Relaxed point defects in HgGeAg2S4 (I-42m)

Each is one defect in a periodic cell, named by the atoms that it adds and removes. Nearby atoms may have rearranged, and its site needn't be the most stable one. Unless it was free, the lattice is the bulk crystal's, which may come from another functional.

S in place of one Ag atom (Ag11Ge6Hg6S25, charge +1), loosely relaxed in r2SCAN:
48
Lattice="2.8137 -8.441 -5.8494 -2.8137 8.441 -5.8494 11.2547 0 0" pbc="T T T"
Hg 5.682 -0.107 -11.6
S 9.601 -1.606 -10.261
S 7.225 1.511 -10.255
S 3.912 -1.355 -10.215
S -0.004 2.803 -9.607
Ag 5.634 -2.621 -8.883
Ag 2.5 0.302 -8.835
Ag 11.164 -2.805 -8.67
Ag 5.617 2.805 -8.745
Ag 8.58 0.081 -8.617
S 4.416 -4.284 -7.324
S 1.224 -1.2 -7.219
S 6.894 -1.207 -7.184
S 4.327 1.258 -7.187
S 6.922 4.351 -7.188
S 9.95 -4.371 -7.115
S 10.097 1.277 -7.045
S 1.15 4.34 -7.046
Hg 3.144 -2.403 -6.165
Ge 11.17 -5.787 -5.929
Ge 5.707 -5.462 -5.932
Ge 5.662 0.08 -5.813
Hg 2.736 2.787 -5.797
Hg 8.522 2.831 -5.786
Ge 5.595 5.543 -5.817
Hg 8.384 -2.694 -5.738
Ge 0.009 -0.023 -5.709
Ge -0.006 5.654 -5.711
S 4.132 -6.802 -4.841
S 1.496 -4.456 -4.828
S 6.843 -4.325 -4.404
S 10.167 -1.462 -4.364
S 4.473 -1.213 -4.405
S 6.935 1.278 -4.426
S 4.322 4.343 -4.433
S 1.293 1.191 -4.346
S -1.296 4.442 -4.349
Ag 11.557 -3.121 -2.957
Ag 8.448 -0.201 -3.029
Ag -0.002 2.821 -2.919
Ag 5.636 2.822 -2.904
Ag 5.488 -2.91 -2.757
Ag 2.913 0 -2.826
S 9.648 1.48 -1.475
S 1.598 -1.605 -1.371
S 7.176 -1.607 -1.337
S 4.119 1.569 -1.272
Hg 10.922 -0.404 -0.326

S in place of one Ge atom (Ag12Ge5Hg6S25, charge +2), loosely relaxed in r2SCAN:
48
Lattice="2.8137 -8.441 -5.8494 -2.8137 8.441 -5.8494 11.2547 0 0" pbc="T T T"
Hg 5.623 -0.003 -11.688
Hg 11.249 -0.003 -11.685
S 4.063 -1.566 -10.324
S 9.7 -1.544 -10.321
S 1.548 1.533 -10.32
S 7.189 1.559 -10.325
Ag 5.651 -2.798 -8.756
Ag 11.329 -2.75 -8.766
Ag -0.066 2.753 -8.761
Ag 5.606 2.792 -8.76
Ag 2.753 -0.098 -8.749
Ag 8.507 0.094 -8.75
S 4.388 -4.428 -7.271
S 6.857 4.43 -7.273
S 10.056 -4.346 -7.238
S 6.914 -1.211 -7.242
S 4.341 1.214 -7.241
S 1.2 4.345 -7.234
S 1.192 -1.199 -7.066
S 10.074 1.187 -7.06
Hg 8.267 -3.001 -6.039
Hg 2.952 2.967 -6.009
Ge 5.623 -5.69 -5.865
Ge 11.263 -5.65 -5.859
Ge 5.626 0.001 -5.86
S 11.251 -0.007 -5.894
Ge -0.014 5.643 -5.857
Ge 5.617 5.684 -5.866
Hg 3.025 -3.049 -5.606
Hg 8.204 3.069 -5.591
S 10.056 -1.199 -4.658
S 1.214 1.191 -4.643
S 6.838 -4.406 -4.471
S 4.351 -1.221 -4.465
S 6.907 1.217 -4.464
S 4.406 4.396 -4.475
S 12.469 -4.374 -4.437
S -1.213 4.359 -4.433
Ag 11.186 -2.7 -2.965
Ag 8.541 -0.087 -2.964
Ag 2.717 0.079 -2.953
Ag 0.084 2.678 -2.962
Ag 5.592 -2.819 -2.904
Ag 5.661 2.82 -2.906
S 1.547 -1.554 -1.376
S 7.18 -1.525 -1.403
S 4.072 1.528 -1.402
S 9.701 1.548 -1.381

Ag in place of one S atom (Ag13Ge6Hg6S23, charge +1), loosely relaxed in r2SCAN:
48
Lattice="2.8137 -8.441 -5.8494 -2.8137 8.441 -5.8494 11.2547 0 0" pbc="T T T"
S 4.02 -1.373 -10.456
S 9.54 -1.614 -10.274
S 7.155 1.571 -10.335
Ag 5.688 -2.507 -8.952
Ag 11.24 -2.86 -8.853
Ag 8.374 0.064 -8.759
Ag 5.624 2.87 -8.788
Ag -0.439 3.083 -8.479
Ag 3.133 -0.399 -8.411
S 4.587 -4.194 -7.372
S 9.994 -4.322 -7.205
S 1.178 -1.301 -7.222
S 9.942 1.197 -7.154
S 4.442 1.304 -7.181
S 1.286 4.377 -7.215
S 6.909 4.385 -7.21
S 6.921 -1.228 -7.139
Hg 3.083 -2.635 -6.081
Hg 8.28 7.815 -6.055
Ge 11.181 -5.636 -5.874
Ge 5.538 5.57 -5.887
Ge 5.504 -5.692 -5.79
Ge 5.686 0.049 -5.786
Ge 11.256 -0.02 -5.807
Hg 2.767 2.733 -5.833
Hg 8.424 2.831 -5.777
Ge 0.036 5.62 -5.838
Hg 8.379 -2.852 -5.732
Ag 3.124 -6.28 -5.451
S 12.656 -4.407 -4.658
S 6.842 -4.398 -4.461
S -1.203 4.369 -4.467
S 4.285 4.361 -4.514
S 10.081 -1.352 -4.448
S 4.369 -1.159 -4.432
S 1.188 1.296 -4.448
S 6.933 1.274 -4.388
Ag 11.401 -2.974 -2.969
Ag 5.6 -2.82 -2.979
Ag 8.497 -0.129 -2.96
Ag 5.649 2.938 -2.963
Ag 2.843 0.205 -2.917
Ag 0.073 2.874 -2.738
S 1.682 -1.576 -1.488
S 7.156 -1.563 -1.395
S 4.101 1.696 -1.407
S 9.698 1.5 -1.316
Hg 5.64 0.132 -0.195

Ag in place of one S atom (Ag13Ge6Hg6S23, charge +3), loosely relaxed in r2SCAN:
48
Lattice="2.8137 -8.441 -5.8494 -2.8137 8.441 -5.8494 11.2547 0 0" pbc="T T T"
S 3.949 -1.348 -10.402
S 9.595 -1.655 -10.302
S 7.229 1.491 -10.292
Ag 5.701 -2.456 -9.038
Ag 11.104 -2.982 -8.782
Ag 8.411 -0.122 -8.73
Ag 5.739 2.758 -8.724
Ag 3.065 -0.372 -8.352
Ag -0.574 3.105 -8.368
S 4.575 -4.087 -7.334
S 1.033 -1.279 -7.302
S 9.889 -4.419 -7.15
S 1.197 4.396 -7.191
S 6.896 4.379 -7.212
S 6.862 -1.312 -7.149
S 9.82 1.185 -7.112
S 4.417 1.282 -7.137
Ge 5.949 -5.336 -6.142
Ag 3.287 -5.764 -5.966
Ge 11.179 -5.669 -5.846
Hg 8.511 -2.672 -5.766
Hg 2.717 -2.244 -5.772
Ge 5.673 0.019 -5.784
Ge 11.186 0.019 -5.81
Hg 2.739 2.815 -5.846
Ge 5.544 5.534 -5.848
Ge -0.041 5.667 -5.816
Hg 8.337 2.855 -5.733
S 12.687 -4.458 -4.646
S 6.985 -4.443 -4.451
S 1.256 1.226 -4.486
S 4.304 4.313 -4.452
S -1.274 4.403 -4.455
S 10.157 -1.374 -4.376
S 4.493 -1.305 -4.375
S 6.971 1.159 -4.369
Ag 2.847 -0.007 -2.997
Ag 5.669 2.761 -2.985
Ag 0.193 2.976 -3.016
Ag 5.691 -2.998 -2.89
Ag 11.509 -3.028 -2.911
Ag 8.556 -0.2 -2.887
S 7.155 -1.615 -1.375
S 1.578 -1.5 -1.399
S 4.093 1.512 -1.425
S 9.722 1.602 -1.422
Hg 10.847 -0.445 -0.366
Hg 5.729 0.013 -0.026

Ag in place of one S atom (Ag13Ge6Hg6S23, charge -1), loosely relaxed in r2SCAN:
48
Lattice="2.8137 -8.441 -5.8494 -2.8137 8.441 -5.8494 11.2547 0 0" pbc="T T T"
S 9.631 -1.553 -10.559
S 4.113 -1.483 -10.513
S 7.154 1.592 -10.407
Hg 0.867 -0.108 -10.205
Ag 11.148 -2.801 -8.989
Ag 5.814 -2.55 -8.992
Ag 8.43 -0.099 -8.944
Ag 5.545 2.809 -8.877
Ag 3.076 -0.429 -8.507
Ag -0.467 2.926 -8.542
S 4.568 -4.14 -7.456
S 9.948 -4.252 -7.256
S 1.23 4.294 -7.287
S 6.834 4.323 -7.313
S 6.928 -1.198 -7.182
S 4.378 1.257 -7.234
S 1.158 -1.386 -7.134
S 9.862 1.114 -7.138
Ge 11.173 -5.607 -5.98
Hg 3.074 -2.696 -6.037
Ge 5.467 -5.645 -5.873
Ge -0.006 5.623 -5.944
Ge 5.565 5.598 -5.948
Ge 5.659 0.049 -5.833
Ge 11.234 -0.036 -5.784
Hg 2.73 2.741 -5.846
Hg 8.409 2.921 -5.832
Hg 8.408 -2.788 -5.727
Ag 3.044 -6.21 -5.429
S 12.582 -4.379 -4.649
S 4.31 4.315 -4.593
S 6.834 -4.346 -4.536
S 4.332 -1.126 -4.453
S 6.941 1.263 -4.462
S -1.171 4.341 -4.49
S 10.071 -1.342 -4.392
S 1.215 1.249 -4.437
Ag 5.521 -2.853 -3.02
Ag 5.677 2.912 -3.016
Ag 11.447 -2.932 -2.883
Ag 8.493 -0.078 -2.904
Ag 2.701 0.003 -2.751
Ag 0.05 2.852 -2.737
S 7.093 -1.6 -1.469
S 4.069 1.701 -1.494
S 1.462 -1.544 -1.257
S 9.673 1.536 -1.342
Hg 5.63 0.146 -0.259

Ag in place of one S atom (Ag13Ge6Hg6S23, charge -3), relaxed in r2SCAN:
48
Lattice="2.8137 -8.441 -5.8494 -2.8137 8.441 -5.8494 11.2547 0 0" pbc="T T T"
S 4.003 -1.403 -10.376
S 7.135 1.434 -10.322
Hg 0.834 0.392 -9.846
Ag 8.597 -0.304 -8.96
Ag 10.96 -2.62 -8.872
Ag 5.397 2.732 -8.931
Ag 5.339 -2.451 -8.554
Ag -0.273 2.902 -8.606
Ag 2.982 -0.591 -8.185
S 6.883 4.291 -7.479
S 9.876 -4.327 -7.19
S 6.931 -1.169 -7.151
S 9.769 1.192 -7.205
S 1.191 4.353 -7.158
S 4.319 1.274 -7.128
S 0.983 -1.485 -6.995
Ge 5.596 -5.875 -6.309
Hg 3.458 -3.019 -6.32
Ge 5.697 5.575 -6.066
Ge 11.098 -0.009 -5.86
Hg 8.458 3.041 -5.898
Ge -0.062 5.715 -5.865
Ge 11.099 -5.626 -5.835
Ge 5.703 0.111 -5.758
Hg 8.407 -2.811 -5.616
Hg 2.78 2.803 -5.58
Ag 3.192 -5.79 -5.544
S 6.983 6.951 -4.919
S 6.781 -4.489 -4.749
S 4.395 4.523 -4.614
S 12.394 -4.398 -4.49
S 1.027 1.282 -4.483
S 6.986 1.452 -4.51
S 9.891 -1.202 -4.375
S -1.288 4.46 -4.442
S 4.53 -1.052 -4.338
Ag 5.432 -3.126 -3.144
Ag 2.574 -0.097 -3.019
Ag 5.531 2.909 -2.995
Ag 11.449 -2.64 -2.901
Ag 8.378 0.154 -2.79
Ag -0.052 3.145 -2.591
S 2.433 3.511 -2.496
S 7.165 -1.756 -1.637
S 4.308 1.234 -1.511
S 1.463 -1.407 -1.182
S 9.677 1.643 -1.249
Hg 5.869 -0.169 -0.169

Ag in place of one S atom (Ag13Ge6Hg6S23, charge -2, atomic moments summing to 0.7 μB), loosely relaxed in r2SCAN:
48
Lattice="2.8137 -8.441 -5.8494 -2.8137 8.441 -5.8494 11.2547 0 0" pbc="T T T"
S 3.962 -1.368 -10.486
S 7.156 1.493 -10.342
Hg 0.706 0.356 -9.926
Ag 11.066 -2.659 -8.872
Ag 8.607 -0.173 -8.937
Ag 5.485 2.763 -8.897
Ag 5.414 -2.294 -8.744
Ag -0.393 2.894 -8.599
Ag 2.962 -0.488 -8.359
S 5.168 -4.699 -8.104
S 9.887 -4.33 -7.252
S 6.865 4.235 -7.335
S 6.954 -1.143 -7.182
S 4.32 1.278 -7.166
S 1.19 4.304 -7.202
S 9.838 1.158 -7.112
S 1.098 -1.46 -7.015
Hg 3.396 -3.002 -6.426
Ge 5.6 -5.789 -6.125
Ge 5.658 5.572 -5.983
Ge 11.123 -5.617 -5.893
Ge -0.089 5.67 -5.925
Ge 11.201 -0.039 -5.775
Ge 5.652 0.06 -5.805
Hg 8.427 2.896 -5.783
Hg 8.426 -2.805 -5.729
Hg 2.749 2.796 -5.663
Ag 3.149 -5.781 -5.549
S 6.948 6.923 -4.826
S 6.833 -4.43 -4.659
S 12.436 -4.358 -4.561
S 4.299 4.523 -4.563
S 4.387 -1.244 -4.535
S -1.258 4.411 -4.456
S 9.955 -1.276 -4.372
S 1.129 1.258 -4.4
S 6.877 1.323 -4.427
Ag 5.5 -3.012 -3.046
Ag 5.468 2.923 -3.024
Ag 2.758 -0.112 -2.949
Ag 11.346 -2.796 -2.834
Ag 8.451 0.06 -2.835
Ag -0.031 3.113 -2.591
S 7.177 -1.721 -1.578
S 4.259 1.342 -1.469
S 1.452 -1.458 -1.259
S 9.678 1.609 -1.296
Hg 5.847 -0.085 -0.198

Hg in place of one S atom (Ag12Ge6Hg7S23, charge +2), relaxed in r2SCAN:
48
Lattice="2.8137 -8.441 -5.8494 -2.8137 8.441 -5.8494 11.2547 0 0" pbc="T T T"
S 3.997 -1.404 -10.402
S 9.607 -1.639 -10.306
S 7.228 1.562 -10.315
Hg 1.49 1.548 -10.193
Ag 5.585 -2.637 -8.91
Ag 11.22 -2.863 -8.81
Ag 8.415 -0.032 -8.777
Ag 5.651 2.838 -8.799
Ag 2.953 -0.32 -8.466
Ag -0.348 2.972 -8.438
S 4.404 -4.281 -7.286
S 10.005 -4.386 -7.192
S 1.161 -1.347 -7.175
S 6.865 -1.29 -7.214
S 4.406 1.277 -7.233
S 1.263 4.427 -7.221
S 6.874 4.368 -7.215
S 9.905 1.168 -7.141
Ge 5.838 -5.408 -6.069
Hg 8.554 -8.405 -5.861
Hg 8.57 -2.667 -5.891
Ge 5.648 0.005 -5.85
Hg 2.79 2.785 -5.87
Ge 5.549 5.555 -5.851
Ge -0.027 5.661 -5.856
Ge 11.279 -5.633 -5.844
Hg 2.868 -2.739 -5.796
Ge 11.251 -0.01 -5.802
Hg 8.375 2.831 -5.789
S 12.625 -4.413 -4.511
S 6.961 -4.328 -4.525
S 4.394 -1.231 -4.461
S 1.262 1.27 -4.492
S 4.295 4.334 -4.469
S -1.256 4.391 -4.5
S 10.062 -1.27 -4.383
S 6.921 1.197 -4.449
Ag 5.657 -2.852 -2.976
Ag 2.846 0.068 -2.964
Ag 5.72 2.848 -2.994
Ag 0.061 2.878 -2.972
Ag 11.349 -2.918 -2.919
Ag 8.483 -0.038 -2.851
S 7.16 -1.594 -1.38
S 1.583 -1.497 -1.415
S 4.133 1.576 -1.421
S 9.764 1.621 -1.403
Hg 10.885 -0.352 -0.334

Hg in place of one S atom (Ag12Ge6Hg7S23, charge -2), relaxed in r2SCAN:
48
Lattice="2.8137 -8.441 -5.8494 -2.8137 8.441 -5.8494 11.2547 0 0" pbc="T T T"
Hg 0.27 0.549 -10.71
S 3.975 -1.233 -10.54
S 7.31 1.517 -10.43
Ag 5.572 -2.526 -9.053
Ag 5.589 2.704 -8.959
Ag 10.975 -2.758 -8.913
Ag 8.429 -0.257 -8.868
Hg 1.949 1.964 -8.897
Ag -0.693 3.047 -8.429
Ag 3.106 -0.624 -8.34
S 4.55 -4.298 -7.457
S 9.984 -4.406 -7.263
S 6.815 4.262 -7.319
S 6.98 -1.452 -7.169
S 1.119 -1.44 -7.157
S 4.607 1.113 -7.229
S 1.002 4.563 -7.227
S 9.805 1.105 -7.108
Hg 2.715 2.738 -6.205
Ge 11.342 -5.673 -6.016
Hg 3.115 -2.863 -5.999
Ge 5.525 5.546 -5.979
Ge 5.521 -5.803 -5.911
Ge -0.199 5.882 -5.903
Ge 5.817 -0.098 -5.831
Ge 0.015 -0.016 -5.821
Hg 8.424 2.967 -5.747
Hg 8.625 -2.869 -5.623
S 6.793 6.851 -4.76
S 12.624 -4.367 -4.674
S 4.178 4.322 -4.678
S 6.931 -4.392 -4.614
S 1.299 1.277 -4.554
S 4.366 -1.197 -4.488
S 10.118 -1.275 -4.369
S 7.006 1.199 -4.439
S -1.253 4.491 -4.446
Ag 5.637 2.982 -3.168
Ag 5.491 -3.032 -3.085
Ag 11.442 -2.994 -2.911
Ag 0.033 2.833 -2.925
Ag 8.498 -0.077 -2.805
Ag 2.69 -0.041 -2.807
S 4.158 1.635 -1.607
S 7.06 -1.689 -1.531
S 9.813 1.506 -1.405
S 1.236 -1.375 -1.28
Hg 5.782 0.209 -0.343

Hg in place of one S atom (Ag12Ge6Hg7S23, charge -4), loosely relaxed in r2SCAN:
48
Lattice="2.8137 -8.441 -5.8494 -2.8137 8.441 -5.8494 11.2547 0 0" pbc="T T T"
S 9.512 -1.53 -10.55
S 4.014 -1.208 -10.598
Hg 0.101 0.69 -10.568
S 7.319 1.509 -10.477
Ag 5.597 -2.403 -9.041
Ag 11.023 -2.378 -8.751
Ag 5.773 2.674 -8.835
Ag 8.283 -0.408 -8.724
Hg 1.874 1.935 -8.682
Ag -0.744 3.235 -8.472
Ag 3.32 -0.547 -8.36
S 4.889 -4.617 -7.605
S 9.236 1.503 -7.356
S 9.97 -4.336 -7.302
S 6.868 4.373 -7.269
S 0.983 4.547 -7.157
S 1.446 -1.512 -7.102
S 4.672 1.176 -7.099
S 6.901 -1.564 -6.999
Hg 3.237 -3.135 -6.601
Ge 11.177 0.113 -6.192
Ge 11.311 -5.599 -6.035
Hg 2.656 2.622 -5.96
Ge 5.513 5.565 -5.999
Ge 5.628 -6.063 -5.928
Ge -0.227 5.901 -5.879
Ge 5.781 -0.133 -5.694
Hg 8.424 3.023 -5.585
Hg 8.638 -2.954 -5.396
S 12.62 -4.278 -4.791
S 4.172 4.364 -4.673
S 6.971 -4.594 -4.563
S 4.316 -1.38 -4.568
S 10.121 -1.217 -4.502
S 1.183 1.225 -4.502
S 6.956 1.168 -4.306
S -1.324 4.627 -4.346
Ag 5.44 -3.178 -3.142
Ag 5.582 3.036 -3.115
Ag 11.498 -2.837 -3.008
Ag 2.649 -0.228 -2.964
Ag -0.008 2.887 -2.988
Ag 8.623 -0.118 -2.799
S 4.202 1.428 -1.684
S 7.068 -1.751 -1.618
S 9.811 1.572 -1.407
S 1.206 -1.328 -1.218
Hg 5.95 0.192 -0.433

Hg in place of one S atom (Ag12Ge6Hg7S23, charge -1, atomic moments summing to 0.7 μB), loosely relaxed in r2SCAN:
48
Lattice="2.8137 -8.441 -5.8494 -2.8137 8.441 -5.8494 11.2547 0 0" pbc="T T T"
S 9.755 -1.458 -10.674
S 3.996 -1.231 -10.524
S 7.293 1.542 -10.357
Ag 5.599 -2.452 -9.002
Ag 10.946 -2.718 -8.906
Ag 8.486 -0.297 -8.891
Hg 1.622 1.621 -8.924
Ag 5.549 2.749 -8.944
Ag 3.13 -0.663 -8.292
Ag -0.703 3.077 -8.312
S 4.521 -4.276 -7.51
S 6.793 4.278 -7.305
S 9.988 -4.347 -7.19
S 6.947 -1.332 -7.151
S 4.489 1.212 -7.188
S 1.157 4.431 -7.173
S 1.114 -1.482 -7.123
S 9.78 1.07 -7.09
Ge 5.457 -5.84 -6.059
Hg 3.084 -2.903 -5.959
Hg 2.809 2.788 -5.955
Ge 11.311 -5.643 -5.938
Ge 5.607 5.643 -5.949
Ge -0.071 5.776 -5.864
Ge 11.234 -0.065 -5.805
Ge 5.75 -0.013 -5.804
Hg 8.407 2.947 -5.774
Hg 3.375 -7.787 -5.664
Hg 8.435 -2.917 -5.608
S 6.755 -4.517 -4.61
S 12.661 -4.412 -4.608
S 4.288 4.445 -4.576
S 4.385 -1.228 -4.488
S 1.263 1.242 -4.529
S 10.046 -1.321 -4.377
S 6.979 1.232 -4.419
S -1.266 4.489 -4.446
Ag 5.731 3.03 -3.12
Ag 5.546 -2.993 -3.03
Ag 0.002 2.84 -2.964
Ag 11.35 -3.019 -2.94
Ag 2.764 -0.044 -2.872
Ag 8.486 -0.083 -2.834
S 4.18 1.644 -1.65
S 7.073 -1.649 -1.486
S 1.411 -1.53 -1.373
S 9.734 1.547 -1.427
Hg 5.779 0.242 -0.307

Hg in place of one Ag atom (Ag11Ge6Hg7S24, charge +1), loosely relaxed in r2SCAN:
48
Lattice="2.8137 -8.441 -5.8494 -2.8137 8.441 -5.8494 11.2547 0 0" pbc="T T T"
Hg 5.621 0 -11.685
S 4.075 -1.587 -10.35
S 9.684 -1.581 -10.317
S 1.567 1.515 -10.341
S 7.182 1.559 -10.326
Ag 5.632 -2.822 -8.766
Ag 11.253 -2.841 -8.78
Ag 2.848 -0.049 -8.766
Ag 8.403 -0.021 -8.789
Hg -0.002 2.808 -8.772
Ag 5.624 2.82 -8.771
S 4.357 -4.372 -7.216
S 10.011 -4.379 -7.206
S 1.248 -1.263 -7.234
S 6.887 -1.272 -7.212
S 4.386 1.242 -7.237
S 9.951 1.252 -7.212
S 1.297 4.373 -7.216
S 6.875 4.39 -7.242
Ge 11.249 -5.658 -5.857
Ge 5.633 -5.6 -5.853
Hg 2.875 -2.747 -5.879
Ge 0.021 -0.001 -5.859
Ge 5.64 -0.001 -5.857
Ge -0.023 5.627 -5.859
Ge 5.615 5.628 -5.862
Hg 8.382 8.377 -5.87
Hg 8.452 -2.814 -5.844
Hg 2.884 2.76 -5.799
Hg 8.358 2.864 -5.795
S 6.886 -4.368 -4.479
S 12.509 -4.335 -4.496
S 4.378 -1.231 -4.468
S 9.996 -1.231 -4.5
S 6.884 1.249 -4.472
S 1.252 1.269 -4.494
S -1.257 4.356 -4.497
S 4.372 4.371 -4.481
Ag 5.659 -2.793 -2.943
Ag 11.241 -2.767 -2.922
Ag 2.818 0.032 -2.925
Ag 8.443 -0.004 -2.91
Ag -0.004 2.819 -2.925
Ag 5.626 2.818 -2.91
S 1.568 -1.546 -1.382
S 7.177 -1.545 -1.363
S 4.062 1.565 -1.352
S 9.714 1.555 -1.366

Hg in place of one Ge atom (Ag12Ge5Hg7S24, charge -2), loosely relaxed in r2SCAN:
48
Lattice="2.8137 -8.441 -5.8494 -2.8137 8.441 -5.8494 11.2547 0 0" pbc="T T T"
Hg 5.623 -0.001 -11.659
S 4.092 -1.603 -10.353
S 9.686 -1.546 -10.354
S 1.567 1.538 -10.355
S 7.16 1.597 -10.355
Ag 11.203 -2.904 -8.84
Ag 5.63 -2.831 -8.758
Ag 8.34 -0.065 -8.818
Ag 2.909 0.056 -8.817
Ag 5.625 2.824 -8.755
Ag 0.051 2.897 -8.84
S 1.365 -1.37 -7.51
S 9.879 1.369 -7.514
S 4.405 -4.361 -7.177
S 9.942 -4.35 -7.206
S 6.875 -1.293 -7.186
S 4.376 1.285 -7.188
S 1.311 4.345 -7.205
S 6.846 4.363 -7.181
Hg 2.757 -2.696 -6.02
Hg 8.493 2.705 -6.018
Ge 5.639 -5.641 -5.856
Ge 11.239 -5.582 -5.865
Ge 5.627 -0.002 -5.854
Ge 0.014 5.575 -5.862
Ge 5.61 5.637 -5.857
Hg 11.244 0 -5.843
Hg 8.479 -2.757 -5.665
Hg 2.77 2.747 -5.666
S 12.54 -4.328 -4.561
S -1.281 4.319 -4.552
S 6.868 -4.409 -4.467
S 4.393 -1.297 -4.509
S 6.86 1.293 -4.508
S 4.383 4.401 -4.47
S 9.866 -1.388 -4.206
S 1.389 1.372 -4.209
Ag 11.309 -2.916 -2.871
Ag 5.635 -2.823 -2.926
Ag 2.903 -0.079 -2.885
Ag 8.35 0.068 -2.89
Ag 5.618 2.82 -2.926
Ag -0.04 2.903 -2.866
S 1.578 -1.582 -1.358
S 9.673 1.575 -1.363
S 7.142 -1.554 -1.344
S 4.107 1.552 -1.345
Hg 11.251 -0.002 -0.004

Hg in place of one Ge atom (Ag12Ge5Hg7S24, charge -1, atomic moments summing to 0.8 μB), loosely relaxed in r2SCAN:
48
Lattice="2.8137 -8.441 -5.8494 -2.8137 8.441 -5.8494 11.2547 0 0" pbc="T T T"
Hg 5.624 -0.002 -11.674
Hg 11.252 -0.002 -11.691
S 4.098 -1.601 -10.346
S 9.688 -1.556 -10.342
S 1.564 1.55 -10.343
S 7.155 1.595 -10.347
Ag 11.231 -2.908 -8.863
Ag 0.021 2.901 -8.863
Ag 5.652 -2.824 -8.759
Ag 2.895 0.03 -8.836
Ag 8.356 -0.037 -8.836
Ag 5.602 2.816 -8.757
S 1.354 -1.366 -7.497
S 9.892 1.364 -7.497
S 4.409 -4.358 -7.186
S 9.954 -4.345 -7.204
S 6.888 -1.277 -7.186
S 4.363 1.271 -7.187
S 1.298 4.339 -7.204
S 6.843 4.356 -7.189
Hg 2.773 -2.712 -6.027
Hg 8.479 2.716 -6.026
Ge 11.237 -5.586 -5.858
Ge 0.016 5.58 -5.857
Ge 5.641 -5.633 -5.846
Ge 5.627 -0.002 -5.849
Hg 11.247 -0.002 -5.833
Ge 5.611 5.628 -5.846
Hg 8.475 -2.763 -5.693
Hg 2.774 2.754 -5.693
S 6.87 -4.394 -4.46
S 12.521 -4.306 -4.545
S 4.373 -1.285 -4.5
S 6.882 1.279 -4.501
S -1.267 4.3 -4.542
S 4.382 4.386 -4.462
S 9.854 -1.383 -4.209
S 1.397 1.372 -4.211
Ag 11.288 -2.896 -2.876
Ag 5.612 -2.829 -2.937
Ag 2.909 -0.063 -2.876
Ag 8.343 0.053 -2.875
Ag 5.642 2.823 -2.939
Ag -0.028 2.889 -2.874
S 1.573 -1.578 -1.351
S 9.679 1.572 -1.354
S 7.138 -1.575 -1.342
S 4.113 1.569 -1.345

Ge in place of one S atom (Ag12Ge7Hg6S23, charge -2), loosely relaxed in r2SCAN:
48
Lattice="2.8137 -8.441 -5.8494 -2.8137 8.441 -5.8494 11.2547 0 0" pbc="T T T"
Hg 0.191 0.33 -11.306
S 4.258 -1.694 -10.413
S 9.652 -1.595 -10.419
S 7.163 1.566 -10.404
Ge 1.67 1.63 -9.772
Ag 3.015 -0.231 -8.868
Ag 8.507 0.035 -8.869
Ag -0.278 2.908 -8.942
Ag 11.264 -2.723 -8.838
Ag 5.539 2.778 -8.831
Ag 5.758 -2.837 -8.653
S 9.98 -4.325 -7.319
S 1.128 4.302 -7.307
S 4.398 -4.358 -7.234
S 1.281 -1.253 -7.212
S 6.963 -1.184 -7.215
S 4.38 1.174 -7.222
S 9.958 1.271 -7.18
S 6.826 4.27 -7.197
Ge 11.203 -5.62 -5.963
Hg 2.75 2.789 -6.004
Hg 2.856 -2.861 -5.856
Ge 0.02 0.016 -5.866
Ge 0.015 5.648 -5.907
Ge 5.578 5.59 -5.869
Ge 5.558 -5.703 -5.75
Hg 8.509 -2.778 -5.83
Ge 5.661 0.002 -5.822
Hg 8.461 2.834 -5.732
S 6.953 -4.294 -4.567
S 12.313 -4.245 -4.579
S 4.279 4.322 -4.562
S 4.382 -1.265 -4.477
S 10.066 -1.259 -4.471
S 1.276 1.264 -4.497
S -1.207 4.4 -4.47
S 6.911 1.226 -4.417
Ag 5.598 2.884 -3.003
Ag 5.598 -2.924 -2.931
Ag 8.478 -0.089 -2.905
Ag 2.82 -0.003 -2.883
Ag 0.013 2.789 -2.874
Ag 11.221 -2.824 -2.741
S 7.145 -1.606 -1.405
S 9.659 1.541 -1.398
S 4.083 1.635 -1.43
S 1.544 -1.522 -1.337
Hg 5.563 0.059 -0.094

Ge in place of one S atom (Ag12Ge7Hg6S23, charge -1, atomic moments summing to 0.6 μB), loosely relaxed in r2SCAN:
48
Lattice="2.8137 -8.441 -5.8494 -2.8137 8.441 -5.8494 11.2547 0 0" pbc="T T T"
Hg 0.162 0.296 -11.422
S 9.671 -1.576 -10.429
S 4.093 -1.508 -10.412
S 7.191 1.573 -10.376
Ge 1.612 1.594 -9.868
Ag 11.215 -2.809 -8.883
Ag 8.454 -0.032 -8.866
Ag 5.645 -2.732 -8.812
Ag 5.58 2.823 -8.838
Ag -0.235 2.875 -8.662
Ag 2.917 -0.213 -8.646
S 4.438 -4.337 -7.271
S 10.003 -4.337 -7.26
S 1.207 -1.34 -7.185
S 6.91 -1.223 -7.221
S 4.401 1.256 -7.209
S 6.85 4.326 -7.232
S 1.231 4.375 -7.232
S 9.908 1.194 -7.149
Ge 11.253 -5.641 -5.939
Hg 2.92 -2.832 -5.889
Hg 2.773 2.792 -5.891
Ge 5.594 5.61 -5.876
Ge -0.019 5.667 -5.895
Ge 5.592 -5.671 -5.805
Hg 8.485 -2.776 -5.843
Ge 5.655 0.012 -5.839
Ge 11.258 -0.019 -5.835
Hg 8.429 2.879 -5.783
S 12.527 -4.383 -4.568
S 6.945 -4.304 -4.561
S 4.364 -1.22 -4.477
S 1.27 1.237 -4.486
S 6.913 1.242 -4.455
S -1.193 4.372 -4.475
S 4.31 4.359 -4.528
S 10.05 -1.289 -4.444
Ag 5.607 -2.886 -2.985
Ag 5.638 2.882 -2.993
Ag 11.308 -2.914 -2.912
Ag 8.443 -0.085 -2.93
Ag 0.035 2.789 -2.863
Ag 2.793 -0.018 -2.838
S 1.491 -1.572 -1.364
S 7.133 -1.602 -1.402
S 9.653 1.521 -1.429
S 4.095 1.627 -1.437
Hg 5.638 0.083 -0.123
